Relaxed crystal structures

GaSe (P-6m2), relaxed in optB86b-vdW:
{"group": "P-6m2", "cell": {"a": 3.79, "c": 16.013}, "sites": [["Ga", "2g", 0, 0, 0.0766], ["Ga", "2h", "1/3", "2/3", 0.4234], ["Se", "2g", 0, 0, 0.3497], ["Se", "2i", "2/3", "1/3", 0.1504]]}

GaF3 (R-3c), relaxed in optB86b-vdW:
{"group": "R-3c", "cell": {"a": 4.911, "c": 13.266}, "sites": [["Ga", "6b", 0, 0, 0], ["F", "18e", 0.633, 0, 0.25]]}

GaClF2 (P4/ncc), relaxed in optB86b-vdW:
{"group": "P4/ncc", "origin": 2, "cell": {"a": 5.04, "c": 11.121}, "sites": [["Ga", "4c", 0.25, 0.25, 0.304], ["Cl", "4c", 0.25, 0.25, 0.4948], ["F", "8f", 0.0537, -0.0537, 0.25]]}

GaCl3 (C2/m), relaxed in optB86b-vdW:
{"group": "C2/m", "cell": {"a": 11.898, "b": 6.826, "c": 6.951, "beta": 125.47}, "sites": [["Ga", "4i", 0.1604, 0, 0.2359], ["Cl", "4g", 0, 0.241, 0], ["Cl", "4i", 0.3273, 0, 0.2039], ["Cl", "4i", 0.1897, 0, 0.5707]]}

GaCl3 (P21/c), relaxed in optB86b-vdW:
{"group": "P2_1/c", "cell": {"a": 8.357, "b": 5.241, "c": 10.349, "beta": 107.72}, "sites": [["Ga", "4e", 0.2057, 0.001, 0.0505], ["Cl", "4e", -0.0005, 0.2228, 0.1145], ["Cl", "4e", 0.3295, 0.7476, 0.2108], ["Cl", "4e", 0.3301, 0.2448, 0.4521]]}

GaCl2F (P63/m), relaxed in optB86b-vdW:
{"group": "P6_3/m", "cell": {"a": 7.604, "c": 12.857}, "sites": [["Ga", "6h", 0.6079, 0.6603, 0.25], ["F", "6h", 0.1243, 0.6714, 0.25], ["Cl", "12i", 0.7313, 0.6587, 0.397]]}

GaOCl (Pca21), relaxed in optB86b-vdW:
{"group": "Pca2_1", "cell": {"a": 5.675, "b": 8.294, "c": 5.101}, "sites": [["Ga", "4a", 0.0813, 0.1076, 0.2815], ["O", "4a", 0.1248, 0.0475, 0.6319], ["Cl", "4a", -0.0131, 0.345, 0.1682]]}

Ga3AlO4F4 (C2), relaxed in optB86b-vdW:
{"group": "C2", "cell": {"a": 7.047, "b": 6.578, "c": 5.664, "beta": 90.39}, "sites": [["Ga", "2a", 0, 0, 0], ["Ga", "4c", 0.0714, 0.4565, 0.7481], ["Al", "2b", 0, 0.9103, 0.5], ["O", "2a", 0, 0.2875, 0], ["O", "2b", 0, 0.6297, 0.5], ["O", "4c", 0.1668, 0.9518, 0.2547], ["F", "2a", 0, 0.6599, 0], ["F", "2b", 0, 0.2451, 0.5], ["F", "4c", 0.1813, 0.9491, 0.7327]]}

Ga2SiO5 (Pnnm), relaxed in optB86b-vdW:
{"group": "Pnnm", "cell": {"a": 8.012, "b": 8.182, "c": 5.797}, "sites": [["Ga", "4e", 0, 0, 0.2425], ["Ga", "4g", 0.3678, 0.1402, 0.5], ["Si", "4g", 0.2479, 0.253, 0], ["O", "4g", 0.416, 0.3662, 0.5], ["O", "4g", 0.4254, 0.3584, 0], ["O", "4g", 0.1065, 0.3982, 0], ["O", "8h", 0.2308, 0.1372, 0.2317]]}

GaCl3 (P21/c), relaxed in optB86b-vdW:
{"group": "P2_1/a", "cell": {"a": 9.502, "b": 6.539, "c": 7.071, "beta": 96.45}, "sites": [["Ga", "4e", 0.0484, 0.0994, 0.2096], ["Cl", "4e", 0.153, 0.0697, -0.0753], ["Cl", "4e", 0.1672, -0.0892, 0.4163], ["Cl", "4e", 0.0032, 0.4136, 0.2505]]}

GaCl3 (Cmce), relaxed in optB86b-vdW:
{"group": "Cmce", "cell": {"a": 15.839, "b": 5.222, "c": 10.416}, "sites": [["Ga", "8d", 0.1034, 0, 0], ["Cl", "8f", 0, 0.2242, 0.1137], ["Cl", "16g", 0.1651, 0.7465, 0.1299]]}
